Relaxed structures: Fm-3m Co2MnSi(110) on Fd-3m MgAl2O4(110)

2 cells of Co2MnSi(110) on 1 of MgAl2O4(110), with [001] along [1-10]; the film is strained by +2.3% and +2.3% in the plane and −2.5% along its normal. The learned potential PET-MAD placed the film on the substrate, for up to three pairs of terminations. DFT then relaxed up to 6 Å on each side of the interface, with the rest of the substrate held and the rest of the film rigid, and the same atoms of each slab alone.

The interface (28 Al, 24 Co, 14 Mg, 12 Mn, 56 O and 12 Si atoms), relaxed in r2SCAN+rVV10:
146
Lattice="5.7005 0 0 0 8.0617 0 0 0 44.8" pbc="T T F"
O 3.697 4.549 6.76
O 2.929 1.198 6.965
Al 3.006 3.001 7.093
O 1.476 2.97 8.023
Mg 5.477 4.125 8.012
Mg 2.95 5.984 7.959
Al 1.571 0.89 8.239
O 1.402 7.169 8.168
O 4.378 7.204 8.276
Al 4.166 0.88 8.381
O 4.21 2.736 8.424
O 0.067 0.906 9.3
Al 0.059 6.991 9.452
O 2.78 1.151 9.582
Al 2.868 3.035 9.727
O 2.862 4.902 9.707
O 0.004 5.119 9.68
Mg 0.008 1.99 10.964
O 1.563 3.14 11.021
Al 1.419 5.048 10.988
Al 4.286 5.063 11.001
O 1.259 6.923 10.992
O 4.456 6.942 11.013
O 4.139 3.13 11.073
Mg 2.849 7.974 11.067
O 2.85 4.93 12.275
O 0 5.147 12.275
Al 2.85 3.023 12.429
Al 0 7.054 12.429
O 0 0.899 12.582
O 2.85 1.116 12.582
Al 1.425 1.008 13.854
Al 4.275 1.008 13.854
O 1.578 2.915 13.854
O 4.122 2.915 13.854
Mg 0 4.031 13.854
Mg 2.85 6.046 13.854
O 1.272 7.162 13.854
O 4.429 7.162 13.854
O 0 0.899 15.126
O 2.85 1.116 15.126
Al 2.85 3.023 15.279
Al 0 7.054 15.279
O 2.85 4.93 15.432
O 0 5.147 15.432
Mg 2.85 0 16.704
Mg 0 2.015 16.704
O 1.578 3.131 16.704
O 4.122 3.131 16.704
Al 1.425 5.039 16.704
Al 4.275 5.039 16.704
O 1.272 6.946 16.704
O 4.429 6.946 16.704
O 2.85 4.93 17.976
O 0 5.147 17.976
Al 2.85 3.023 18.129
Al 0 7.054 18.129
O 0 0.899 18.282
O 2.85 1.116 18.282
Al 1.425 1.008 19.554
Al 4.275 1.008 19.554
O 1.578 2.915 19.554
O 4.122 2.915 19.554
Mg 0 4.031 19.554
Mg 2.85 6.046 19.554
O 1.272 7.162 19.554
O 4.429 7.162 19.554
O 0 0.899 20.826
O 2.85 1.116 20.826
Al 2.85 3.023 20.979
Al 0 7.054 20.979
O 2.85 4.93 21.133
O 0 5.147 21.133
Mg 2.85 7.992 22.345
Mg 0 2.022 22.412
O 1.568 3.148 22.385
O 4.131 3.148 22.385
Al 1.419 5.05 22.413
Al 4.281 5.051 22.412
O 1.252 6.936 22.41
O 4.449 6.937 22.41
O 2.85 4.93 23.68
O 5.7 5.108 23.748
O 2.847 1.163 23.832
Al 2.849 3.059 23.763
Al 0.002 7 23.934
O 0.002 0.954 24.058
Al 1.524 0.929 25.08
Al 4.175 0.928 25.076
O 1.541 2.845 25.215
O 4.161 2.831 25.206
O 1.328 7.233 25.166
O 4.375 7.236 25.163
Mg 2.854 6.113 25.278
Mg 5.691 4.032 25.415
O 2.849 1.073 26.408
Al 2.855 2.996 26.512
O 2.916 4.772 26.608
Mn 2.852 0.966 28.42
Mn 2.844 4.973 28.482
Co 1.355 6.995 28.47
Co 4.343 6.992 28.47
Co 1.274 2.973 28.579
Co 4.423 2.97 28.585
Si 5.699 0.945 28.733
Si 0.009 4.994 28.738
Co 1.46 0.955 30.511
Co 4.241 0.955 30.512
Si 2.849 2.97 30.483
Co 1.455 4.986 30.533
Co 4.249 4.986 30.528
Mn 0 7.003 30.501
Si 2.85 7.001 30.45
Mn 0.001 2.97 30.599
Si 0.001 0.948 32.46
Mn 2.85 0.953 32.477
Co 1.456 2.973 32.482
Co 4.247 2.972 32.482
Si 0 4.998 32.472
Mn 2.852 4.993 32.482
Co 1.443 7.004 32.452
Co 4.259 7.004 32.452
Co 1.426 0.957 34.412
Co 4.276 0.957 34.412
Mn 0.001 2.972 34.412
Si 2.851 2.972 34.412
Co 1.426 4.988 34.412
Co 4.276 4.988 34.412
Mn 0.001 7.003 34.412
Si 2.851 7.003 34.412
Si 0.001 0.957 36.333
Mn 2.851 0.957 36.333
Co 1.426 2.972 36.333
Co 4.276 2.972 36.333
Si 0.001 4.988 36.333
Mn 2.851 4.988 36.333
Co 1.426 7.003 36.333
Co 4.276 7.003 36.333
Co 1.426 0.957 38.254
Co 4.276 0.957 38.254
Mn 0.001 2.972 38.254
Si 2.851 2.972 38.254
Co 1.426 4.988 38.254
Co 4.276 4.988 38.254
Mn 0.001 7.003 38.254
Si 2.851 7.003 38.254

The strained slab of Fm-3m Co2MnSi(110) alone (24 Co, 12 Mn and 12 Si atoms), relaxed in r2SCAN+rVV10:
48
Lattice="5.7005 0 0 0 8.0617 0 0 0 23.04" pbc="T T F"
Mn 2.847 1.064 6.591
Mn 2.847 5.095 6.591
Si 5.698 1.064 6.747
Co 1.342 3.079 6.661
Co 4.353 3.079 6.661
Si 5.698 5.095 6.747
Co 1.342 7.11 6.661
Co 4.353 7.11 6.661
Si 2.847 3.079 8.542
Si 2.847 7.11 8.542
Co 1.43 1.064 8.608
Co 4.265 1.064 8.608
Mn 5.698 3.079 8.615
Co 1.43 5.095 8.608
Co 4.265 5.095 8.608
Mn 5.698 7.11 8.615
Mn 2.847 1.064 10.544
Si 5.698 1.064 10.535
Co 1.443 3.079 10.537
Co 4.251 3.079 10.537
Mn 2.847 5.095 10.544
Si 5.698 5.095 10.535
Co 1.443 7.11 10.537
Co 4.251 7.11 10.537
Co 1.422 1.064 12.48
Co 4.272 1.064 12.48
Si 2.847 3.079 12.48
Mn 5.698 3.079 12.48
Co 1.422 5.095 12.48
Co 4.272 5.095 12.48
Si 2.847 7.11 12.48
Mn 5.698 7.11 12.48
Mn 2.847 1.064 14.401
Si 5.698 1.064 14.401
Co 1.422 3.079 14.401
Co 4.272 3.079 14.401
Mn 2.847 5.095 14.401
Si 5.698 5.095 14.401
Co 1.422 7.11 14.401
Co 4.272 7.11 14.401
Co 1.422 1.064 16.322
Co 4.272 1.064 16.322
Si 2.847 3.079 16.322
Mn 5.698 3.079 16.322
Co 1.422 5.095 16.322
Co 4.272 5.095 16.322
Si 2.847 7.11 16.322
Mn 5.698 7.11 16.322
